Relaxed structures from a DFT study of an adlayer of NH2 on Si-terminated MnP-type RhSi(011) (axes b < a < c)

They can include metastable forms and reference structures, such as a clean host or a free molecule. Learned potentials proposed many of the starting structures, and made any amorphous part.

A slab (H2NRh48Si48), relaxed in rev-vdW-DF2 with the first 48 atoms held:
99
Lattice="13.2151 0 0 -5.5688 11.9845 0 0 0 25" pbc="T T F"
Si 12.645 1.027 6
Si 5.431 1.414 6
Si 7.949 4.023 6
Si 0.735 4.41 6
Si 3.253 7.019 6
Si 9.255 7.406 6
Si -1.443 10.016 6
Si 4.559 10.403 6
Rh 10.353 0.718 6.726
Rh 1.421 2.201 6.726
Rh 5.657 3.714 6.726
Rh 9.94 5.197 6.726
Rh 0.961 6.71 6.726
Rh 5.244 8.194 6.726
Rh -3.735 9.707 6.726
Rh 0.548 11.19 6.726
Rh 3.475 0.243 6.992
Rh 7.711 1.756 6.992
Rh -1.221 3.239 6.992
Rh 3.015 4.752 6.992
Rh 7.298 6.235 6.992
Rh -1.681 7.748 6.992
Rh 2.602 9.231 6.992
Rh 6.838 10.744 6.992
Si 3.701 2.543 7.718
Si 9.702 2.93 7.718
Si -0.995 5.539 7.718
Si 5.006 5.926 7.718
Si 7.524 8.535 7.718
Si 0.31 8.922 7.718
Si 2.828 11.531 7.718
Si -4.386 11.918 7.718
Si 0.161 2.173 8.795
Si 6.162 2.559 8.795
Si 8.68 5.169 8.795
Si 1.466 5.556 8.795
Si 3.984 8.165 8.795
Si -3.23 8.552 8.795
Si -0.712 11.161 8.795
Si 5.289 11.548 8.795
Rh 6.848 0.35 9.521
Rh 11.084 1.863 9.521
Rh 2.152 3.346 9.521
Rh 6.388 4.859 9.521
Rh -2.544 6.343 9.521
Rh 1.692 7.856 9.521
Rh 5.975 9.339 9.521
Rh -3.004 10.852 9.521
Rh 4.225 1.395 9.73
Rh 8.436 2.919 9.724
Rh -0.471 4.39 9.716
Rh 3.744 5.916 9.73
Rh 8.048 7.387 9.731
Rh -0.95 8.911 9.731
Rh 3.351 10.383 9.729
Rh 7.566 11.913 9.729
Si 9.13 0.719 10.486
Si 1.927 1.084 10.476
Si 4.427 3.706 10.479
Si 10.45 4.072 10.469
Si -0.267 6.697 10.484
Si 5.752 7.074 10.48
Si 8.252 9.701 10.474
Si 1.056 10.074 10.489
Si 5.629 0.469 11.668
Si 11.659 0.823 11.705
Si 0.915 3.468 11.657
Si 7.012 3.783 11.66
Si 9.444 6.45 11.673
Si 2.313 6.792 11.666
Si 4.739 9.451 11.662
Si -2.373 9.782 11.666
Rh 7.728 1.576 12.244
Rh -1.377 3.175 12.214
Rh 6.837 10.574 12.245
Rh 3.318 0.173 12.252
Rh 3.016 4.58 12.26
Rh 7.14 6.161 12.254
Rh -1.682 7.567 12.26
Rh 2.438 9.159 12.267
Rh 0.709 1.168 12.488
Rh 5.016 2.643 12.496
Rh 9.232 4.143 12.464
Rh 0.323 5.644 12.507
Rh 4.543 7.162 12.503
Rh 8.84 8.635 12.491
Rh -0.152 10.168 12.51
Rh 4.142 11.621 12.464
Si 2.706 2.345 13.032
Si 5.245 4.948 13.038
Si -1.987 5.309 13.049
Si 0.542 7.947 13.047
Si 6.54 8.344 13.035
Si -4.152 10.945 13.026
Si 1.856 11.35 13.062
Si 9.94 1.955 13.303
N 10.109 1.912 15.013
H 10.727 2.543 15.516
H 9.72 1.175 15.596

A slab (H2NRh48Si48), relaxed in rev-vdW-DF2 with the first 48 atoms held:
99
Lattice="13.2151 0 0 -5.5688 11.9845 0 0 0 25" pbc="T T F"
Si 12.645 1.027 6
Si 5.431 1.414 6
Si 7.949 4.023 6
Si 0.735 4.41 6
Si 3.253 7.019 6
Si 9.255 7.406 6
Si -1.443 10.016 6
Si 4.559 10.403 6
Rh 10.353 0.718 6.726
Rh 1.421 2.201 6.726
Rh 5.657 3.714 6.726
Rh 9.94 5.197 6.726
Rh 0.961 6.71 6.726
Rh 5.244 8.194 6.726
Rh -3.735 9.707 6.726
Rh 0.548 11.19 6.726
Rh 3.475 0.243 6.992
Rh 7.711 1.756 6.992
Rh -1.221 3.239 6.992
Rh 3.015 4.752 6.992
Rh 7.298 6.235 6.992
Rh -1.681 7.748 6.992
Rh 2.602 9.231 6.992
Rh 6.838 10.744 6.992
Si 3.701 2.543 7.718
Si 9.702 2.93 7.718
Si -0.995 5.539 7.718
Si 5.006 5.926 7.718
Si 7.524 8.535 7.718
Si 0.31 8.922 7.718
Si 2.828 11.531 7.718
Si -4.386 11.918 7.718
Si 0.161 2.173 8.795
Si 6.162 2.559 8.795
Si 8.68 5.169 8.795
Si 1.466 5.556 8.795
Si 3.984 8.165 8.795
Si -3.23 8.552 8.795
Si -0.712 11.161 8.795
Si 5.289 11.548 8.795
Rh 6.848 0.35 9.521
Rh 11.084 1.863 9.521
Rh 2.152 3.346 9.521
Rh 6.388 4.859 9.521
Rh -2.544 6.343 9.521
Rh 1.692 7.856 9.521
Rh 5.975 9.339 9.521
Rh -3.004 10.852 9.521
Rh 4.225 1.395 9.73
Rh 8.436 2.919 9.723
Rh -0.471 4.39 9.715
Rh 3.744 5.917 9.73
Rh 8.048 7.387 9.731
Rh -0.95 8.911 9.731
Rh 3.351 10.383 9.729
Rh 7.566 11.913 9.729
Si 9.13 0.719 10.485
Si 1.927 1.084 10.476
Si 4.427 3.706 10.479
Si 10.451 4.072 10.469
Si -0.267 6.696 10.484
Si 5.752 7.074 10.481
Si 8.252 9.701 10.474
Si 1.056 10.074 10.489
Si 5.629 0.469 11.668
Si 11.658 0.823 11.706
Si 0.915 3.468 11.657
Si 7.012 3.784 11.66
Si 9.444 6.45 11.673
Si 2.313 6.792 11.666
Si 4.739 9.451 11.662
Si -2.373 9.782 11.666
Rh 7.728 1.575 12.243
Rh -1.377 3.175 12.215
Rh 6.837 10.574 12.245
Rh 3.317 0.173 12.252
Rh 3.016 4.58 12.26
Rh 7.139 6.161 12.255
Rh -1.683 7.567 12.261
Rh 2.438 9.159 12.267
Rh 0.709 1.169 12.488
Rh 5.016 2.643 12.496
Rh 9.232 4.143 12.463
Rh 0.322 5.644 12.507
Rh 4.543 7.162 12.503
Rh 8.84 8.635 12.491
Rh -0.152 10.168 12.509
Rh 4.142 11.621 12.463
Si 2.706 2.345 13.033
Si 5.245 4.948 13.039
Si -1.988 5.309 13.049
Si 0.542 7.947 13.047
Si 6.54 8.344 13.035
Si -4.152 10.945 13.026
Si 1.856 11.35 13.061
Si 9.94 1.955 13.303
N 10.106 1.901 15.012
H 10.714 2.534 15.524
H 9.703 1.168 15.591

A slab (H2NRh48Si48), relaxed in rev-vdW-DF2 with the first 48 atoms held:
99
Lattice="13.2151 0 0 -5.5688 11.9845 0 0 0 25" pbc="T T F"
Si 12.645 1.027 6
Si 5.431 1.414 6
Si 7.949 4.023 6
Si 0.735 4.41 6
Si 3.253 7.019 6
Si 9.255 7.406 6
Si -1.443 10.016 6
Si 4.559 10.403 6
Rh 10.353 0.718 6.726
Rh 1.421 2.201 6.726
Rh 5.657 3.714 6.726
Rh 9.94 5.197 6.726
Rh 0.961 6.71 6.726
Rh 5.244 8.194 6.726
Rh -3.735 9.707 6.726
Rh 0.548 11.19 6.726
Rh 3.475 0.243 6.992
Rh 7.711 1.756 6.992
Rh -1.221 3.239 6.992
Rh 3.015 4.752 6.992
Rh 7.298 6.235 6.992
Rh -1.681 7.748 6.992
Rh 2.602 9.231 6.992
Rh 6.838 10.744 6.992
Si 3.701 2.543 7.718
Si 9.702 2.93 7.718
Si -0.995 5.539 7.718
Si 5.006 5.926 7.718
Si 7.524 8.535 7.718
Si 0.31 8.922 7.718
Si 2.828 11.531 7.718
Si -4.386 11.918 7.718
Si 0.161 2.173 8.795
Si 6.162 2.559 8.795
Si 8.68 5.169 8.795
Si 1.466 5.556 8.795
Si 3.984 8.165 8.795
Si -3.23 8.552 8.795
Si -0.712 11.161 8.795
Si 5.289 11.548 8.795
Rh 6.848 0.35 9.521
Rh 11.084 1.863 9.521
Rh 2.152 3.346 9.521
Rh 6.388 4.859 9.521
Rh -2.544 6.343 9.521
Rh 1.692 7.856 9.521
Rh 5.975 9.339 9.521
Rh -3.004 10.852 9.521
Rh 8.442 2.92 9.734
Rh -0.475 4.392 9.731
Rh 3.744 5.916 9.731
Rh 8.05 7.398 9.744
Rh -0.951 8.912 9.731
Rh 3.355 10.386 9.731
Rh 7.563 11.909 9.729
Rh 4.221 1.393 9.786
Si 9.122 0.712 10.487
Si 1.929 1.078 10.477
Si 4.423 3.719 10.486
Si 10.448 4.08 10.484
Si -0.266 6.701 10.481
Si 5.752 7.081 10.488
Si 8.223 9.712 10.494
Si 1.066 10.074 10.463
Si -2.418 9.783 11.614
Si 5.627 0.49 11.659
Si 11.706 0.795 11.668
Si 0.925 3.477 11.659
Si 7.015 3.806 11.667
Si 9.441 6.465 11.668
Si 2.317 6.802 11.665
Si 4.755 9.469 11.672
Rh 3.335 0.126 12.307
Rh 7.71 1.597 12.276
Rh -1.371 3.171 12.261
Rh 3.01 4.594 12.271
Rh 7.142 6.177 12.279
Rh -1.683 7.588 12.262
Rh 2.442 9.17 12.26
Rh 6.829 10.575 12.318
Rh 0.727 1.161 12.46
Rh 5.002 2.652 12.502
Rh 9.243 4.173 12.507
Rh 0.321 5.653 12.505
Rh 4.54 7.172 12.507
Rh 8.844 8.655 12.486
Rh -0.16 10.169 12.463
Rh 4.138 11.643 12.511
Si 9.943 1.962 13.047
Si 5.243 4.959 13.04
Si -1.98 5.352 13.043
Si 0.542 7.962 13.035
Si 1.839 11.342 13.036
Si 2.684 2.372 13.065
Si 6.534 8.348 13.066
Si -4.202 10.947 13.202
N -2.887 11.235 14.381
H -2.321 10.453 14.724
H 2.616 0.003 15.069

A slab (H8N4Rh48Si48), relaxed in rev-vdW-DF2 with the first 48 atoms held:
108
Lattice="13.2151 0 0 -5.5688 11.9845 0 0 0 25" pbc="T T F"
Si 12.645 1.027 6
Si 5.431 1.414 6
Si 7.949 4.023 6
Si 0.735 4.41 6
Si 3.253 7.019 6
Si 9.255 7.406 6
Si -1.443 10.016 6
Si 4.559 10.403 6
Rh 10.353 0.718 6.726
Rh 1.421 2.201 6.726
Rh 5.657 3.714 6.726
Rh 9.94 5.197 6.726
Rh 0.961 6.71 6.726
Rh 5.244 8.194 6.726
Rh -3.735 9.707 6.726
Rh 0.548 11.19 6.726
Rh 3.475 0.243 6.992
Rh 7.711 1.756 6.992
Rh -1.221 3.239 6.992
Rh 3.015 4.752 6.992
Rh 7.298 6.235 6.992
Rh -1.681 7.748 6.992
Rh 2.602 9.231 6.992
Rh 6.838 10.744 6.992
Si 3.701 2.543 7.718
Si 9.702 2.93 7.718
Si -0.995 5.539 7.718
Si 5.006 5.926 7.718
Si 7.524 8.535 7.718
Si 0.31 8.922 7.718
Si 2.828 11.531 7.718
Si -4.386 11.918 7.718
Si 0.161 2.173 8.795
Si 6.162 2.559 8.795
Si 8.68 5.169 8.795
Si 1.466 5.556 8.795
Si 3.984 8.165 8.795
Si -3.23 8.552 8.795
Si -0.712 11.161 8.795
Si 5.289 11.548 8.795
Rh 6.848 0.35 9.521
Rh 11.084 1.863 9.521
Rh 2.152 3.346 9.521
Rh 6.388 4.859 9.521
Rh -2.544 6.343 9.521
Rh 1.692 7.856 9.521
Rh 5.975 9.339 9.521
Rh -3.004 10.852 9.521
Rh 4.229 1.393 9.74
Rh 8.434 2.923 9.71
Rh -0.47 4.389 9.722
Rh 3.743 5.918 9.728
Rh -0.953 8.909 9.721
Rh 3.356 10.374 9.72
Rh 7.563 11.929 9.697
Rh 8.078 7.419 9.797
Si 8.245 9.739 10.444
Si 9.115 0.713 10.458
Si 1.93 1.074 10.489
Si 4.422 3.702 10.477
Si 10.448 4.063 10.467
Si -0.267 6.694 10.481
Si 5.761 7.078 10.485
Si 1.063 10.081 10.488
Si -2.416 9.77 11.633
Si 5.644 0.412 11.722
Si 11.645 0.793 11.708
Si 0.906 3.437 11.67
Si 6.999 3.762 11.664
Si 9.417 6.376 11.683
Si 2.29 6.772 11.67
Si 4.759 9.387 11.706
Rh 6.824 10.549 12.143
Rh 7.718 1.552 12.189
Rh -1.388 3.139 12.206
Rh -1.71 7.53 12.231
Rh 2.414 9.149 12.237
Rh 3.292 0.127 12.261
Rh 3 4.548 12.252
Rh 7.096 6.126 12.254
Rh 8.808 8.536 12.413
Rh 4.116 11.575 12.401
Rh 0.691 1.134 12.495
Rh 5.005 2.608 12.477
Rh 9.222 4.097 12.468
Rh 0.309 5.624 12.503
Rh 4.511 7.124 12.451
Rh -0.188 10.127 12.462
Si 2.697 2.3 13.035
Si 0.528 7.944 13.043
Si 5.231 4.922 13.057
Si -1.995 5.266 13.052
Si -4.228 10.909 13.144
Si 9.888 1.879 13.296
Si 6.517 8.341 13.268
Si 1.856 11.329 13.29
N -3.991 9.608 14.358
H -3.06 9.413 14.733
N 10.089 1.789 15.008
N 6.431 8.559 15.013
H 8.463 9.339 15.001
N 1.773 11.459 15.017
H 5.914 9.383 15.329
H 7.341 0.398 15.449
H 9.879 0.936 15.523
H 10.724 2.41 15.504
H 6.149 7.745 15.562
H 1.266 10.772 15.572

A slab (H8N4Rh48Si48), relaxed in rev-vdW-DF2 with the first 48 atoms held:
108
Lattice="13.2151 0 0 -5.5688 11.9845 0 0 0 25" pbc="T T F"
Si 12.645 1.027 6
Si 5.431 1.414 6
Si 7.949 4.023 6
Si 0.735 4.41 6
Si 3.253 7.019 6
Si 9.255 7.406 6
Si -1.443 10.016 6
Si 4.559 10.403 6
Rh 10.353 0.718 6.726
Rh 1.421 2.201 6.726
Rh 5.657 3.714 6.726
Rh 9.94 5.197 6.726
Rh 0.961 6.71 6.726
Rh 5.244 8.194 6.726
Rh -3.735 9.707 6.726
Rh 0.548 11.19 6.726
Rh 3.475 0.243 6.992
Rh 7.711 1.756 6.992
Rh -1.221 3.239 6.992
Rh 3.015 4.752 6.992
Rh 7.298 6.235 6.992
Rh -1.681 7.748 6.992
Rh 2.602 9.231 6.992
Rh 6.838 10.744 6.992
Si 3.701 2.543 7.718
Si 9.702 2.93 7.718
Si -0.995 5.539 7.718
Si 5.006 5.926 7.718
Si 7.524 8.535 7.718
Si 0.31 8.922 7.718
Si 2.828 11.531 7.718
Si -4.386 11.918 7.718
Si 0.161 2.173 8.795
Si 6.162 2.559 8.795
Si 8.68 5.169 8.795
Si 1.466 5.556 8.795
Si 3.984 8.165 8.795
Si -3.23 8.552 8.795
Si -0.712 11.161 8.795
Si 5.289 11.548 8.795
Rh 6.848 0.35 9.521
Rh 11.084 1.863 9.521
Rh 2.152 3.346 9.521
Rh 6.388 4.859 9.521
Rh -2.544 6.343 9.521
Rh 1.692 7.856 9.521
Rh 5.975 9.339 9.521
Rh -3.004 10.852 9.521
Rh 4.226 1.394 9.72
Rh -0.456 4.394 9.698
Rh 3.743 5.918 9.734
Rh 8.045 7.375 9.71
Rh -0.955 8.917 9.742
Rh 3.358 10.382 9.726
Rh 7.56 11.913 9.71
Rh 8.457 2.962 9.796
Si 10.488 4.089 10.444
Si 9.126 0.715 10.483
Si 1.925 1.072 10.466
Si 4.42 3.699 10.483
Si -0.277 6.696 10.492
Si 5.757 7.084 10.485
Si 8.243 9.703 10.462
Si 1.063 10.067 10.475
Si 9.439 6.41 11.626
Si 5.603 0.451 11.669
Si 11.65 0.782 11.704
Si 0.905 3.432 11.667
Si 6.952 3.748 11.675
Si 2.292 6.759 11.676
Si 4.783 9.399 11.71
Si -2.442 9.774 11.727
Rh 3.302 0.148 12.201
Rh -1.399 3.143 12.15
Rh 7.109 6.135 12.219
Rh 2.431 9.131 12.241
Rh 6.849 10.547 12.19
Rh 7.706 1.53 12.257
Rh 2.991 4.543 12.256
Rh -1.714 7.53 12.262
Rh 9.161 4.096 12.414
Rh 8.806 8.577 12.411
Rh 4.133 11.581 12.442
Rh 0.688 1.116 12.456
Rh 4.992 2.623 12.506
Rh 0.296 5.608 12.507
Rh 4.521 7.135 12.464
Rh -0.177 10.131 12.472
Si 2.676 2.278 13.045
Si 0.517 7.92 13.034
Si 1.834 11.309 13.046
Si 5.218 4.946 13.064
Si -1.986 5.26 13.155
Si 9.949 1.927 13.273
Si 6.554 8.331 13.279
Si -4.202 10.888 13.292
N 9.939 4.931 14.36
H 9.364 5.694 14.727
N 10.177 1.947 15.018
H 10.013 4.13 15.008
N 6.469 8.439 15.008
N -4.005 10.811 15.009
H 11.14 1.841 15.342
H 5.911 7.78 15.549
H 6.541 9.35 15.46
H -4.138 9.934 15.509
H -3.347 11.43 15.478
H 9.558 1.349 15.569

A slab (H8N4Rh48Si48), relaxed in rev-vdW-DF2 with the first 48 atoms held:
108
Lattice="13.2151 0 0 -5.5688 11.9845 0 0 0 25" pbc="T T F"
Si 12.645 1.027 6
Si 5.431 1.414 6
Si 7.949 4.023 6
Si 0.735 4.41 6
Si 3.253 7.019 6
Si 9.255 7.406 6
Si -1.443 10.016 6
Si 4.559 10.403 6
Rh 10.353 0.718 6.726
Rh 1.421 2.201 6.726
Rh 5.657 3.714 6.726
Rh 9.94 5.197 6.726
Rh 0.961 6.71 6.726
Rh 5.244 8.194 6.726
Rh -3.735 9.707 6.726
Rh 0.548 11.19 6.726
Rh 3.475 0.243 6.992
Rh 7.711 1.756 6.992
Rh -1.221 3.239 6.992
Rh 3.015 4.752 6.992
Rh 7.298 6.235 6.992
Rh -1.681 7.748 6.992
Rh 2.602 9.231 6.992
Rh 6.838 10.744 6.992
Si 3.701 2.543 7.718
Si 9.702 2.93 7.718
Si -0.995 5.539 7.718
Si 5.006 5.926 7.718
Si 7.524 8.535 7.718
Si 0.31 8.922 7.718
Si 2.828 11.531 7.718
Si -4.386 11.918 7.718
Si 0.161 2.173 8.795
Si 6.162 2.559 8.795
Si 8.68 5.169 8.795
Si 1.466 5.556 8.795
Si 3.984 8.165 8.795
Si -3.23 8.552 8.795
Si -0.712 11.161 8.795
Si 5.289 11.548 8.795
Rh 6.848 0.35 9.521
Rh 11.084 1.863 9.521
Rh 2.152 3.346 9.521
Rh 6.388 4.859 9.521
Rh -2.544 6.343 9.521
Rh 1.692 7.856 9.521
Rh 5.975 9.339 9.521
Rh -3.004 10.852 9.521
Rh 8.434 2.914 9.717
Rh -0.465 4.388 9.715
Rh 3.74 5.936 9.697
Rh 8.047 7.385 9.742
Rh -0.957 8.912 9.727
Rh 3.355 10.38 9.719
Rh 7.564 11.914 9.726
Rh 4.254 1.427 9.796
Si 4.42 3.748 10.443
Si 9.128 0.711 10.479
Si 1.935 1.088 10.484
Si 10.451 4.07 10.466
Si -0.267 6.703 10.48
Si 5.747 7.065 10.493
Si 8.243 9.702 10.476
Si 1.061 10.057 10.468
Si 6.978 3.774 11.628
Si 5.602 0.389 11.682
Si 11.638 0.796 11.709
Si 0.938 3.402 11.708
Si 9.422 6.429 11.684
Si 2.254 6.786 11.701
Si 4.726 9.419 11.667
Si -2.395 9.756 11.671
Rh 3.005 4.559 12.149
Rh 3.272 0.14 12.249
Rh 7.695 1.538 12.212
Rh -1.397 3.15 12.207
Rh -1.685 7.534 12.232
Rh 2.43 9.134 12.213
Rh 6.816 10.544 12.247
Rh 7.107 6.116 12.265
Rh 0.677 1.133 12.445
Rh 4.988 2.544 12.407
Rh 0.305 5.596 12.448
Rh 9.207 4.12 12.453
Rh 4.512 7.126 12.502
Rh 8.821 8.61 12.478
Rh -0.172 10.102 12.46
Rh 4.122 11.599 12.458
Si -1.994 5.295 13.045
Si 6.513 8.299 13.043
Si -4.169 10.927 13.048
Si 5.163 4.913 13.148
Si 1.84 11.279 13.062
Si 9.909 1.934 13.277
Si 2.692 2.345 13.266
Si 0.53 7.902 13.291
N 5.417 3.604 14.351
H 6.353 3.409 14.715
N 10.043 1.904 14.999
N 2.623 2.551 15.014
H 4.662 3.328 14.999
N 0.694 7.869 15.005
H 2.128 3.381 15.345
H 10.707 2.501 15.487
H 1.29 8.521 15.508
H 9.739 1.107 15.554
H 2.341 1.735 15.561
H 0.274 7.157 15.596

A slab (H16N8Rh48Si48), relaxed in rev-vdW-DF2 with the first 48 atoms held:
120
Lattice="13.2151 0 0 -5.5688 11.9845 0 0 0 25" pbc="T T F"
Si 12.645 1.027 6
Si 5.431 1.414 6
Si 7.949 4.023 6
Si 0.735 4.41 6
Si 3.253 7.019 6
Si 9.255 7.406 6
Si -1.443 10.016 6
Si 4.559 10.403 6
Rh 10.353 0.718 6.726
Rh 1.421 2.201 6.726
Rh 5.657 3.714 6.726
Rh 9.94 5.197 6.726
Rh 0.961 6.71 6.726
Rh 5.244 8.194 6.726
Rh -3.735 9.707 6.726
Rh 0.548 11.19 6.726
Rh 3.475 0.243 6.992
Rh 7.711 1.756 6.992
Rh -1.221 3.239 6.992
Rh 3.015 4.752 6.992
Rh 7.298 6.235 6.992
Rh -1.681 7.748 6.992
Rh 2.602 9.231 6.992
Rh 6.838 10.744 6.992
Si 3.701 2.543 7.718
Si 9.702 2.93 7.718
Si -0.995 5.539 7.718
Si 5.006 5.926 7.718
Si 7.524 8.535 7.718
Si 0.31 8.922 7.718
Si 2.828 11.531 7.718
Si -4.386 11.918 7.718
Si 0.161 2.173 8.795
Si 6.162 2.559 8.795
Si 8.68 5.169 8.795
Si 1.466 5.556 8.795
Si 3.984 8.165 8.795
Si -3.23 8.552 8.795
Si -0.712 11.161 8.795
Si 5.289 11.548 8.795
Rh 6.848 0.35 9.521
Rh 11.084 1.863 9.521
Rh 2.152 3.346 9.521
Rh 6.388 4.859 9.521
Rh -2.544 6.343 9.521
Rh 1.692 7.856 9.521
Rh 5.975 9.339 9.521
Rh -3.004 10.852 9.521
Rh -0.451 4.397 9.709
Rh 3.74 5.938 9.702
Rh -0.96 8.904 9.722
Rh 3.36 10.377 9.712
Rh 7.564 11.929 9.702
Rh 4.254 1.419 9.805
Rh 8.46 2.956 9.782
Rh 8.068 7.416 9.796
Si 4.406 3.741 10.445
Si 9.117 0.706 10.47
Si 1.937 1.075 10.503
Si 10.488 4.08 10.455
Si -0.271 6.702 10.505
Si 5.753 7.069 10.503
Si 8.237 9.734 10.454
Si 1.073 10.055 10.466
Si 6.927 3.725 11.627
Si 9.41 6.352 11.637
Si -2.439 9.721 11.638
Si 5.603 0.341 11.733
Si 11.622 0.763 11.719
Si 0.923 3.374 11.721
Si 2.227 6.773 11.713
Si 4.742 9.361 11.714
Rh 7.675 1.489 12.194
Rh -1.418 3.118 12.164
Rh 2.981 4.535 12.151
Rh -1.726 7.476 12.243
Rh 2.403 9.126 12.197
Rh 6.808 10.517 12.155
Rh 3.245 0.086 12.265
Rh 7.058 6.069 12.26
Rh 4.962 2.51 12.407
Rh 9.131 4.057 12.432
Rh 8.783 8.494 12.425
Rh -0.215 10.054 12.404
Rh 4.094 11.546 12.416
Rh 0.659 1.105 12.461
Rh 0.291 5.569 12.474
Rh 4.48 7.098 12.461
Si 5.132 4.898 13.155
Si -1.977 5.23 13.158
Si -4.24 10.888 13.152
Si 9.887 1.865 13.27
Si 2.67 2.304 13.273
Si 0.512 7.907 13.29
Si 6.488 8.288 13.276
Si 1.821 11.242 13.284
N 5.395 3.58 14.353
N 9.925 4.904 14.354
N -4.01 9.568 14.357
H 6.338 3.387 14.701
H 9.348 5.677 14.696
H -3.073 9.369 14.72
N 10.129 1.877 15.022
N 2.623 2.536 15.026
H 4.645 3.293 15.002
H 9.986 4.119 15.018
N 0.678 7.909 15.027
N 6.416 8.532 15.028
H 8.449 9.303 15.008
N 1.624 11.367 15.013
H 11.112 1.877 15.308
H 2.119 3.37 15.334
H 5.924 9.382 15.315
H 7.13 0.313 15.428
H 1.548 8.26 15.428
H 9.636 1.142 15.535
H 0.979 10.72 15.469
H 2.318 1.73 15.576
H 0.302 7.133 15.571
H 6.063 7.741 15.571

A slab (H16N8Rh48Si48), relaxed in rev-vdW-DF2 with the first 48 atoms held:
120
Lattice="13.2151 0 0 -5.5688 11.9845 0 0 0 25" pbc="T T F"
Si 12.645 1.027 6
Si 5.431 1.414 6
Si 7.949 4.023 6
Si 0.735 4.41 6
Si 3.253 7.019 6
Si 9.255 7.406 6
Si -1.443 10.016 6
Si 4.559 10.403 6
Rh 10.353 0.718 6.726
Rh 1.421 2.201 6.726
Rh 5.657 3.714 6.726
Rh 9.94 5.197 6.726
Rh 0.961 6.71 6.726
Rh 5.244 8.194 6.726
Rh -3.735 9.707 6.726
Rh 0.548 11.19 6.726
Rh 3.475 0.243 6.992
Rh 7.711 1.756 6.992
Rh -1.221 3.239 6.992
Rh 3.015 4.752 6.992
Rh 7.298 6.235 6.992
Rh -1.681 7.748 6.992
Rh 2.602 9.231 6.992
Rh 6.838 10.744 6.992
Si 3.701 2.543 7.718
Si 9.702 2.93 7.718
Si -0.995 5.539 7.718
Si 5.006 5.926 7.718
Si 7.524 8.535 7.718
Si 0.31 8.922 7.718
Si 2.828 11.531 7.718
Si -4.386 11.918 7.718
Si 0.161 2.173 8.795
Si 6.162 2.559 8.795
Si 8.68 5.169 8.795
Si 1.466 5.556 8.795
Si 3.984 8.165 8.795
Si -3.23 8.552 8.795
Si -0.712 11.161 8.795
Si 5.289 11.548 8.795
Rh 6.848 0.35 9.521
Rh 11.084 1.863 9.521
Rh 2.152 3.346 9.521
Rh 6.388 4.859 9.521
Rh -2.544 6.343 9.521
Rh 1.692 7.856 9.521
Rh 5.975 9.339 9.521
Rh -3.004 10.852 9.521
Rh 8.431 2.918 9.706
Rh -0.46 4.388 9.717
Rh 3.74 5.941 9.7
Rh -0.96 8.911 9.706
Rh 3.363 10.38 9.717
Rh 7.563 11.933 9.7
Rh 4.259 1.425 9.806
Rh 8.082 7.417 9.806
Si 4.412 3.747 10.448
Si 8.235 9.739 10.448
Si 9.116 0.712 10.475
Si 1.941 1.078 10.501
Si 10.462 4.067 10.472
Si -0.276 6.704 10.475
Si 5.764 7.07 10.501
Si 1.07 10.059 10.472
Si 6.974 3.762 11.63
Si -2.417 9.754 11.63
Si 5.628 0.362 11.732
Si 11.632 0.798 11.719
Si 0.928 3.393 11.719
Si 9.452 6.354 11.732
Si 2.24 6.79 11.719
Si 4.751 9.386 11.719
Rh 7.696 1.535 12.188
Rh -1.41 3.15 12.203
Rh 2.993 4.553 12.151
Rh -1.696 7.527 12.188
Rh 2.413 9.142 12.203
Rh 6.816 10.545 12.151
Rh 3.263 0.108 12.267
Rh 7.086 6.1 12.267
Rh 4.978 2.531 12.41
Rh 9.202 4.09 12.426
Rh 0.282 5.587 12.431
Rh 8.801 8.523 12.41
Rh -0.19 10.082 12.426
Rh 4.105 11.579 12.43
Rh 0.674 1.124 12.459
Rh 4.497 7.116 12.459
Si 5.164 4.915 13.147
Si -4.228 10.907 13.147
Si 9.89 1.908 13.287
Si 2.683 2.324 13.271
Si -1.993 5.275 13.295
Si 0.498 7.9 13.287
Si 6.506 8.316 13.271
Si 1.83 11.267 13.295
N 5.405 3.595 14.347
N -3.987 9.588 14.347
H 6.342 3.398 14.709
H -3.05 9.39 14.709
N 10.07 1.872 15.022
N 2.631 2.563 15.022
H 4.647 3.316 14.992
N -2.144 5.439 15.022
N 0.678 7.864 15.022
N 6.454 8.556 15.022
H 8.47 9.308 14.992
N 1.678 11.431 15.022
H 2.118 3.394 15.326
H 5.942 9.386 15.326
H 7.399 0.362 15.444
H 10.857 2.375 15.432
H -1.992 6.354 15.444
H 1.465 8.367 15.432
H 9.883 1.004 15.524
H 10.351 4.912 15.518
H 0.491 6.996 15.524
H 0.959 10.905 15.518
H 2.331 1.757 15.574
H 6.154 7.749 15.574
